Relaxed point defects in CdZn3O4 (P3m1)

Each is one defect in a periodic cell, named by the atoms that it adds and removes. Nearby atoms may have rearranged, and its site needn't be the most stable one. Unless it was free, the lattice is the bulk crystal's, which may come from another functional.

O in place of one Zn atom (Cd9O37Zn26, charge +2), loosely relaxed in r2SCAN:
72
Lattice="9.8963 0 0 4.9481 8.5704 0 0 0 10.8773" pbc="T T T"
Cd 3.25 5.62 0.032
Cd 6.64 5.634 0.033
Cd 9.899 5.723 0.028
Cd 4.945 8.374 0.109
Cd 8.294 8.546 0.089
Cd 11.511 8.548 0.088
O 8.268 2.859 2.105
O 11.524 2.856 2.106
O 4.949 2.881 2.194
O 6.597 5.738 2.231
O 9.892 5.727 2.221
O 13.187 5.734 2.231
O 3.288 0.009 2.269
O 6.601 0.009 2.269
O 9.892 0.02 2.254
Zn 3.294 1.937 2.796
Zn 6.601 1.937 2.799
Zn 9.895 1.941 2.815
Zn 4.944 4.778 2.826
Zn 8.245 4.757 2.806
Zn 11.537 4.755 2.805
Zn 6.601 7.622 2.882
Zn 9.892 7.621 2.856
Zn 13.182 7.618 2.882
O 3.307 1.937 4.757
O 6.605 1.939 4.759
O 9.902 1.971 4.789
O 4.955 4.788 4.796
O 8.248 4.793 4.767
O 11.555 4.788 4.766
O 9.901 7.644 4.814
O 6.572 7.672 4.86
O 13.227 7.67 4.859
Zn 3.314 0.047 5.38
Zn 6.593 0.048 5.379
Zn 9.898 0.088 5.366
Zn 1.668 2.886 5.397
Zn 4.957 2.877 5.387
Zn 8.245 2.891 5.397
Zn 6.606 5.732 5.388
Zn 9.904 5.729 5.374
Zn 13.199 5.73 5.389
O 1.895 2.993 7.286
O 8.006 3.003 7.286
O 9.895 5.738 7.347
O 3.318 0.031 7.353
O 6.581 0.035 7.351
O 4.95 2.887 7.358
O 6.585 5.783 7.366
O 13.208 5.778 7.364
O 9.888 0.109 7.56
Zn 8.253 4.792 7.934
Zn 11.537 4.784 7.929
Zn 9.898 7.635 7.944
O 9.893 1.505 8.044
Zn 3.322 1.916 7.972
Zn 6.579 1.918 7.971
Zn 4.946 4.785 7.951
Zn 6.759 7.6 8.052
Zn 13.029 7.593 8.052
O 9.895 1.553 9.449
O 3.288 1.857 9.916
O 6.621 1.86 9.915
O 8.292 4.701 9.878
O 11.49 4.688 9.875
O 4.949 4.775 9.894
O 9.902 7.613 9.879
O 6.634 7.593 9.964
O 13.159 7.58 9.964
Cd 8.323 2.776 10.776
Cd 11.479 2.766 10.777
Cd 4.954 2.851 10.867

O in place of one Zn atom (Cd9O37Zn26, charge -2), loosely relaxed in r2SCAN:
72
Lattice="9.8963 0 0 4.9481 8.5704 0 0 0 10.8773" pbc="T T T"
Cd 9.878 5.714 0.016
Cd 3.179 0.032 0.129
Cd 6.575 0.012 0.063
Cd 8.383 2.747 0.125
Cd 4.922 2.845 0.052
Cd 6.583 5.666 0.101
Cd 3.305 5.701 0.157
O 0.511 0.86 1.527
O 2.004 3.156 2.026
O 4.966 8.04 1.974
O 4.94 2.855 2.246
O 8.046 2.974 2.188
O 9.898 5.768 2.235
O 6.579 0.021 2.266
O 6.613 5.687 2.285
O 13.223 5.802 2.333
O 8.28 8.564 2.318
Zn 3.224 1.935 2.798
Zn 6.591 1.943 2.832
Zn 4.938 4.745 2.822
Zn 8.29 4.741 2.825
Zn 11.541 4.815 2.831
Zn 6.653 7.579 2.859
Zn 9.912 7.627 2.891
Zn 13.165 7.703 2.873
O 3.301 1.911 4.777
O 6.559 1.901 4.807
O 4.938 4.764 4.805
O 8.264 4.795 4.799
O 11.528 4.814 4.802
O 6.6 7.608 4.823
O 13.178 7.651 4.836
O 9.902 7.624 4.856
O 9.895 1.907 5.235
Zn 8.225 2.869 5.321
Zn 11.552 2.888 5.321
Zn 3.296 0.028 5.391
Zn 4.929 2.864 5.412
Zn 6.6 5.686 5.394
Zn 13.193 5.727 5.388
Zn 4.957 8.565 5.407
Zn 6.584 0.032 5.46
Zn 9.886 5.72 5.464
O 1.734 2.928 7.312
O 8.132 2.912 7.308
O 13.189 5.71 7.348
O 3.301 0.012 7.35
O 6.561 0.009 7.419
O 4.936 2.853 7.377
O 6.585 5.676 7.352
O 9.87 5.725 7.429
O 4.936 8.499 7.417
Zn 9.881 1.973 7.628
Zn 6.631 7.575 7.913
Zn 3.277 1.913 7.988
Zn 6.593 1.932 8.03
Zn 8.217 4.731 8.049
Zn 4.926 4.755 7.989
Zn 11.547 4.766 8.011
Zn 9.858 7.63 8.048
Zn 13.147 7.587 7.97
O 9.867 2.097 9.578
O 6.684 7.499 9.847
O 3.271 1.89 9.92
O 4.916 4.768 9.929
O 11.573 4.811 9.937
O 13.102 7.551 9.914
O 6.621 1.926 9.966
O 8.223 4.7 9.979
O 9.821 7.672 9.988
Cd 9.91 0.091 10.361
Cd 11.425 2.823 10.876

O in place of one Zn atom (Cd9O37Zn26, charge +1, atomic moments summing to 0.9 μB), loosely relaxed in r2SCAN:
72
Lattice="9.8963 0 0 4.9481 8.5704 0 0 0 10.8773" pbc="T T T"
Cd 3.251 5.609 0.032
Cd 6.654 5.614 0.03
Cd 9.903 5.726 0.026
Cd 4.951 8.347 0.102
Cd 11.508 8.55 0.088
Cd 8.298 8.55 0.085
O 8.27 2.854 2.095
O 11.521 2.855 2.095
O 4.947 2.883 2.191
O 6.593 5.736 2.23
O 9.888 5.73 2.22
O 13.187 5.734 2.231
O 3.286 0.006 2.27
O 6.597 0.005 2.272
O 9.89 0.016 2.252
Zn 3.291 1.938 2.79
Zn 6.602 1.937 2.792
Zn 9.895 1.937 2.82
Zn 4.942 4.776 2.829
Zn 8.243 4.751 2.796
Zn 11.532 4.751 2.795
Zn 6.596 7.62 2.885
Zn 9.889 7.621 2.866
Zn 13.182 7.618 2.883
O 3.305 1.94 4.746
O 6.605 1.942 4.748
O 9.901 1.957 4.789
O 4.955 4.793 4.793
O 8.252 4.798 4.752
O 11.551 4.798 4.75
O 9.899 7.652 4.82
O 6.57 7.674 4.857
O 13.227 7.674 4.855
Zn 3.307 0.058 5.389
Zn 6.596 0.058 5.387
Zn 9.898 0.085 5.4
Zn 4.955 2.88 5.391
Zn 8.248 2.896 5.397
Zn 11.562 2.895 5.395
Zn 6.611 5.733 5.393
Zn 9.903 5.733 5.376
Zn 13.195 5.731 5.39
O 1.898 3.02 7.28
O 8 3.019 7.282
O 9.896 5.754 7.343
O 3.308 0.043 7.356
O 6.584 0.043 7.353
O 4.951 2.892 7.357
O 6.584 5.789 7.363
O 13.211 5.789 7.359
O 9.888 0.063 7.577
Zn 4.947 4.791 7.945
Zn 8.257 4.804 7.936
Zn 11.537 4.803 7.931
Zn 9.894 7.648 7.939
Zn 3.317 1.933 7.969
Zn 6.578 1.93 7.972
O 9.907 1.475 8.07
Zn 6.747 7.603 8.054
Zn 13.037 7.601 8.054
O 9.901 1.53 9.498
O 3.295 1.859 9.914
O 6.609 1.858 9.917
O 8.307 4.688 9.883
O 11.491 4.687 9.88
O 4.952 4.779 9.892
O 9.902 7.61 9.878
O 6.65 7.572 9.974
O 13.147 7.567 9.973
Cd 8.339 2.751 10.752
Cd 11.466 2.752 10.753
Cd 4.954 2.857 10.864

O in place of one Zn atom (Cd9O37Zn26, charge -1, atomic moments summing to 0.9 μB), loosely relaxed in r2SCAN:
72
Lattice="9.8963 0 0 4.9481 8.5704 0 0 0 10.8773" pbc="T T T"
Cd 4.973 2.825 0.011
Cd 9.911 5.713 0.012
Cd 3.269 0.019 0.084
Cd 6.629 0.019 0.072
Cd 8.366 2.796 0.075
Cd 11.483 2.816 0.06
Cd 3.325 5.669 0.11
Cd 6.605 5.656 0.119
O 9.949 0.764 1.41
O 1.83 3.033 2.149
O 7.997 3.046 2.136
O 4.924 2.873 2.214
O 9.878 5.794 2.226
O 3.3 0.03 2.28
O 6.57 0.037 2.267
O 6.552 5.78 2.299
O 13.196 5.779 2.292
O 4.944 8.376 2.358
Zn 3.251 1.966 2.815
Zn 6.595 1.965 2.818
Zn 4.922 4.743 2.828
Zn 8.26 4.79 2.821
Zn 11.491 4.784 2.82
Zn 13.036 7.603 2.933
Zn 9.888 7.651 2.878
Zn 6.731 7.595 2.962
O 3.318 1.904 4.784
O 6.578 1.903 4.784
O 4.946 4.752 4.799
O 8.262 4.799 4.788
O 11.529 4.8 4.789
O 9.897 7.616 4.83
O 6.602 7.614 4.894
O 13.19 7.614 4.867
O 9.897 1.892 5.266
Zn 1.663 2.875 5.319
Zn 8.236 2.874 5.32
Zn 3.326 0.034 5.413
Zn 6.575 0.03 5.409
Zn 4.949 2.852 5.415
Zn 3.294 5.675 5.403
Zn 6.6 5.671 5.406
Zn 9.896 5.711 5.459
Zn 4.945 8.558 5.468
O 1.749 2.924 7.311
O 8.157 2.923 7.311
O 3.325 0.012 7.371
O 6.573 0.007 7.367
O 4.955 2.85 7.372
O 3.309 5.674 7.355
O 6.6 5.669 7.358
O 9.897 5.725 7.421
O 4.949 8.492 7.493
Zn 9.902 2.013 7.629
Zn 6.687 7.542 7.916
Zn 13.107 7.544 7.915
Zn 3.294 1.927 7.985
Zn 6.613 1.921 7.983
Zn 4.953 4.743 7.99
Zn 8.243 4.744 8.038
Zn 11.555 4.749 8.024
Zn 9.895 7.628 8.041
O 9.916 2.133 9.619
O 3.282 1.897 9.924
O 6.656 1.899 9.922
O 4.959 4.761 9.93
O 11.58 4.764 9.95
O 6.719 7.5 9.884
O 13.086 7.512 9.884
Cd 9.905 0.074 10.026
O 8.242 4.748 9.964
O 9.895 7.662 9.977

Cd in place of one O atom (Cd10O35Zn27, charge +2), loosely relaxed in r2SCAN:
72
Lattice="9.8963 0 0 4.9481 8.5704 0 0 0 10.8773" pbc="T T T"
Cd 6.628 0.012 0.006
Cd 9.889 0.288 0.024
Cd 11.273 2.717 0.022
Cd 9.884 5.684 0
Cd 8.258 8.558 0.04
Cd 7.465 3.317 0.764
O 5.098 2.815 2.126
O 6.704 5.6 2.128
O 1.715 2.815 2.239
O 3.381 5.66 2.184
O 9.954 5.685 2.207
O 5.017 8.529 2.243
O 8.316 8.529 2.223
O 11.601 8.524 2.211
O 8.283 2.831 2.646
Zn 3.396 1.879 2.759
Zn 5.009 4.716 2.813
Zn 11.617 4.742 2.774
Zn 6.667 7.54 2.76
Zn 9.96 7.575 2.831
Zn 13.248 7.552 2.776
Zn 9.995 1.842 2.891
Zn 6.571 1.748 2.99
Zn 8.364 4.857 2.995
O 3.388 1.878 4.727
O 11.585 4.794 4.746
O 6.672 7.561 4.729
O 13.194 7.578 4.748
O 4.989 4.741 4.782
O 9.951 7.591 4.796
O 6.591 1.851 4.926
O 9.962 1.874 4.936
O 8.292 4.8 4.931
Zn 4.987 8.401 5.249
Zn 1.821 2.921 5.252
Zn 8.22 2.876 5.272
Zn 8.301 8.55 5.346
Zn 4.957 2.864 5.436
Zn 3.339 5.699 5.395
Zn 6.599 5.711 5.438
Zn 9.985 5.724 5.462
Zn 11.586 8.497 5.46
Zn 10.023 1.832 7.112
O 1.709 2.896 7.251
O 4.944 8.5 7.251
O 8.26 8.561 7.319
O 8.271 2.839 7.384
O 4.916 2.855 7.406
O 3.299 5.711 7.367
O 6.573 5.73 7.406
O 9.915 5.7 7.429
O 11.567 8.553 7.43
Zn 3.262 1.87 7.947
Zn 6.511 1.874 7.922
Zn 8.224 4.844 7.926
Zn 6.605 7.657 7.938
Zn 11.574 4.747 7.997
Zn 4.925 4.762 7.986
Zn 9.89 7.619 7.976
Zn 13.223 7.597 7.999
Cd 8.964 2.431 9.486
O 3.105 1.882 9.885
O 11.534 4.641 9.947
O 4.976 4.725 9.932
O 9.911 7.612 9.922
O 6.529 7.784 9.875
O 6.75 2.002 9.957
O 8.225 4.58 9.952
O 13.3 7.67 9.951
Cd 4.786 2.772 10.763
Cd 6.553 5.892 10.762
Cd 13.176 5.711 10.853

Cd in place of one O atom (Cd10O35Zn27, charge +4), relaxed in r2SCAN:
72
Lattice="9.8963 0 0 4.9481 8.5704 0 0 0 10.8773" pbc="T T T"
Cd 8.276 8.567 0.021
Cd 11.542 8.559 0.02
Cd 9.907 5.807 0.102
Cd 4.962 8.562 0.104
Cd 1.932 2.937 0.436
Cd 7.971 2.927 0.433
O 4.939 2.849 2.126
O 6.601 5.703 2.131
O 13.17 5.701 2.132
O 3.306 0.031 2.208
O 6.585 0.028 2.206
O 9.894 0.038 2.248
O 9.884 5.738 2.262
O 8.242 2.88 2.485
O 11.532 2.88 2.485
Zn 4.936 4.753 2.761
Zn 6.636 7.595 2.763
Zn 13.151 7.595 2.763
Zn 3.379 1.881 2.905
Zn 6.498 1.879 2.903
Zn 8.223 4.865 2.906
Zn 11.542 4.866 2.908
Zn 9.893 7.655 2.852
Zn 9.886 1.879 2.967
O 4.949 4.755 4.743
O 6.655 7.588 4.721
O 13.145 7.59 4.72
O 9.9 7.649 4.805
O 3.327 1.918 4.854
O 6.571 1.917 4.852
O 8.247 4.823 4.86
O 11.546 4.824 4.862
O 9.898 1.879 4.955
Zn 4.953 8.34 5.208
Zn 1.738 2.939 5.303
Zn 8.159 2.938 5.303
Zn 3.303 0 5.397
Zn 6.603 -0.001 5.399
Zn 3.344 5.725 5.385
Zn 6.556 5.725 5.386
Zn 9.897 5.78 5.419
Zn 4.951 2.894 5.464
Zn 9.894 1.686 6.986
O 4.953 8.404 7.231
O 3.281 0.011 7.365
O 6.619 0.011 7.367
O 4.947 2.835 7.437
O 8.321 2.873 7.389
O 11.468 2.875 7.387
O 3.357 5.74 7.364
O 6.54 5.739 7.366
O 9.892 5.708 7.41
Zn 8.158 4.888 7.86
Zn 11.63 4.899 7.856
Zn 9.896 7.658 7.924
Zn 3.272 1.894 7.95
Zn 6.621 1.894 7.959
Zn 4.946 4.738 7.99
Zn 6.607 7.632 7.964
Zn 13.189 7.635 7.966
Cd 9.905 3.172 9.076
O 3.101 1.923 9.905
O 6.783 1.923 9.911
O 8.377 4.575 9.909
O 11.429 4.584 9.904
O 4.957 4.728 9.932
O 9.903 7.621 9.868
O 6.557 7.688 9.91
O 13.258 7.689 9.91
Cd 4.945 2.756 10.768
Cd 6.645 5.719 10.796
Cd 13.167 5.72 10.798

Zn in place of one O atom (Cd9O35Zn28, charge +2), relaxed in r2SCAN:
72
Lattice="9.8963 0 0 4.9481 8.5704 0 0 0 10.8773" pbc="T T T"
Cd 4.946 2.795 0.045
Cd 8.231 8.545 0.034
Cd 11.542 8.551 0.042
Cd 9.89 5.75 0.12
Cd 8.441 2.601 0.198
Cd 11.339 2.598 0.182
O 3.281 5.67 2.151
O 6.618 5.668 2.166
O 4.95 8.548 2.228
O 8.266 8.563 2.234
O 11.531 8.566 2.239
O 4.949 2.827 2.25
O 9.898 5.705 2.285
O 1.645 2.818 2.365
O 8.256 2.822 2.38
Zn 6.613 7.578 2.747
Zn 13.181 7.576 2.746
Zn 4.943 4.745 2.784
Zn 11.56 4.748 2.846
Zn 9.899 1.832 2.949
Zn 3.327 1.875 2.884
Zn 6.57 1.879 2.888
Zn 8.236 4.751 2.862
Zn 9.897 7.624 2.88
O 6.655 7.586 4.73
O 13.149 7.588 4.729
O 4.95 4.741 4.765
O 8.259 4.781 4.844
O 11.548 4.782 4.829
O 9.903 7.645 4.844
O 3.312 1.905 4.862
O 6.605 1.912 4.867
O 9.907 1.853 4.991
Zn 4.954 8.349 5.246
Zn 6.573 5.713 5.347
Zn 6.615 0.003 5.424
Zn 1.729 2.915 5.361
Zn 8.196 2.911 5.368
Zn 3.331 5.717 5.354
Zn 9.907 5.752 5.388
Zn 8.243 8.567 5.427
Zn 4.957 2.862 5.453
Zn 9.916 1.672 7.14
O 3.349 5.731 7.333
O 6.532 5.729 7.327
O 4.947 8.382 7.27
O 3.269 0.028 7.404
O 6.623 0.03 7.401
O 4.953 2.822 7.427
O 9.891 5.743 7.378
O 8.382 2.893 7.472
O 11.439 2.896 7.45
Zn 8.156 4.934 7.88
Zn 11.622 4.919 7.876
Zn 3.278 1.916 8.045
Zn 6.626 1.916 8.045
Zn 4.94 4.728 7.982
Zn 6.611 7.602 8.01
Zn 13.175 7.606 8.008
Zn 9.896 7.676 7.971
Zn 9.873 3.397 8.982
O 11.365 4.543 9.849
O 8.408 4.555 9.849
O 4.939 4.707 9.914
O 9.891 7.593 9.913
O 3.187 1.942 9.993
O 6.706 1.944 9.993
O 6.547 7.571 9.952
O 13.227 7.584 9.953
Cd 9.891 0.169 10.8
Cd 6.664 5.591 10.828
Cd 13.107 5.599 10.811

Zn in place of one O atom (Cd9O35Zn28, charge +4), relaxed in r2SCAN:
72
Lattice="9.8963 0 0 4.9481 8.5704 0 0 0 10.8773" pbc="T T T"
Cd 8.285 8.526 0.049
Cd 11.536 8.518 0.039
Cd 4.975 8.421 0.138
Cd 9.91 5.754 0.153
Cd 1.785 2.825 0.33
Cd 8.121 2.795 0.323
O 6.619 5.667 2.126
O 13.162 5.667 2.124
O 3.306 0.003 2.234
O 4.94 2.815 2.185
O 11.524 8.566 2.224
O 9.889 5.709 2.295
O 14.839 8.568 2.272
O 8.269 2.828 2.413
O 11.506 2.835 2.416
Zn 4.939 4.733 2.751
Zn 6.64 7.557 2.776
Zn 13.139 7.558 2.769
Zn 3.343 1.869 2.905
Zn 6.535 1.86 2.9
Zn 8.231 4.793 2.896
Zn 11.548 4.799 2.9
Zn 9.889 7.631 2.888
Zn 9.888 1.838 3.019
O 4.948 4.728 4.729
O 6.644 7.584 4.732
O 13.151 7.588 4.726
O 9.896 7.621 4.844
O 3.299 1.903 4.866
O 6.587 1.9 4.859
O 8.24 4.783 4.86
O 11.551 4.787 4.867
O 9.894 1.87 5.014
Zn 3.354 5.716 5.337
Zn 6.546 5.712 5.34
Zn 4.95 8.355 5.25
Zn 1.716 2.911 5.368
Zn 4.946 2.864 5.446
Zn 8.167 2.909 5.369
Zn 9.892 5.739 5.407
Zn 8.243 8.554 5.414
Zn 11.551 8.552 5.413
Zn 9.884 1.69 7.147
O 3.404 5.759 7.325
O 6.498 5.755 7.327
O 4.957 8.409 7.266
O 3.284 0.004 7.385
O 6.615 -0.001 7.385
O 4.942 2.812 7.422
O 9.894 5.665 7.422
O 8.354 2.905 7.463
O 11.418 2.907 7.479
Zn 8.089 4.922 7.82
Zn 11.703 4.938 7.813
Zn 3.268 1.887 7.99
Zn 6.618 1.886 7.985
Zn 4.948 4.706 7.983
Zn 6.609 7.629 7.982
Zn 9.895 7.645 7.96
Zn 13.192 7.638 7.981
Zn 9.916 3.611 8.814
O 3.144 1.88 9.935
O 6.729 1.884 9.93
O 8.463 4.49 9.853
O 11.368 4.521 9.857
O 4.965 4.693 9.925
O 9.901 7.55 9.898
O 6.588 7.601 9.928
O 13.243 7.621 9.927
Cd 4.941 2.744 10.849
Cd 6.696 5.615 10.789
Cd 13.136 5.63 10.786

Zn in place of one O atom (Cd9O35Zn28, charge +3, atomic moments summing to 0.7 μB), relaxed in r2SCAN:
72
Lattice="9.8963 0 0 4.9481 8.5704 0 0 0 10.8773" pbc="T T T"
Cd 9.904 0.082 0.008
Cd 4.94 2.786 0.029
Cd 8.261 8.539 0.046
Cd 11.539 8.537 0.043
Cd 9.906 5.757 0.141
Cd 8.375 2.655 0.218
Cd 11.418 2.669 0.229
O 6.62 5.664 2.144
O 13.168 5.67 2.147
O 4.945 2.821 2.231
O 4.947 8.558 2.233
O 8.26 8.567 2.237
O 11.523 8.566 2.233
O 9.893 5.701 2.295
O 8.264 2.82 2.374
O 11.525 2.824 2.381
Zn 6.621 7.567 2.747
Zn 13.164 7.575 2.748
Zn 4.943 4.74 2.763
Zn 3.33 1.874 2.894
Zn 6.56 1.873 2.891
Zn 8.231 4.757 2.875
Zn 11.555 4.764 2.878
Zn 9.891 7.624 2.886
Zn 9.894 1.834 2.979
O 4.95 4.733 4.745
O 6.648 7.588 4.72
O 13.148 7.592 4.721
O 8.248 4.779 4.849
O 9.897 7.632 4.848
O 3.301 1.905 4.867
O 6.593 1.905 4.863
O 11.549 4.781 4.853
O 9.897 1.862 5
Zn 4.952 8.351 5.247
Zn 3.342 5.719 5.335
Zn 6.56 5.716 5.335
Zn 1.717 2.91 5.371
Zn 8.176 2.909 5.369
Zn 9.898 5.742 5.396
Zn 8.239 8.562 5.422
Zn 11.556 8.563 5.421
Zn 4.948 2.862 5.454
Zn 9.887 1.676 7.143
O 3.382 5.745 7.321
O 6.519 5.742 7.322
O 4.953 8.392 7.268
O 3.275 0.017 7.399
O 6.62 0.018 7.399
O 4.943 2.815 7.431
O 9.896 5.698 7.401
O 8.357 2.892 7.47
O 11.42 2.895 7.48
Zn 8.121 4.918 7.845
Zn 11.673 4.933 7.847
Zn 3.273 1.898 8.041
Zn 6.613 1.901 8.041
Zn 4.948 4.717 7.979
Zn 6.611 7.611 8.001
Zn 13.184 7.62 7.998
Zn 9.894 7.657 7.966
Zn 9.915 3.514 8.893
O 8.441 4.527 9.846
O 11.381 4.543 9.856
O 4.958 4.705 9.915
O 6.563 7.593 9.947
O 9.896 7.574 9.906
O 13.24 7.603 9.944
O 3.164 1.923 9.986
O 6.715 1.927 9.986
Cd 6.684 5.603 10.809
Cd 13.135 5.615 10.812
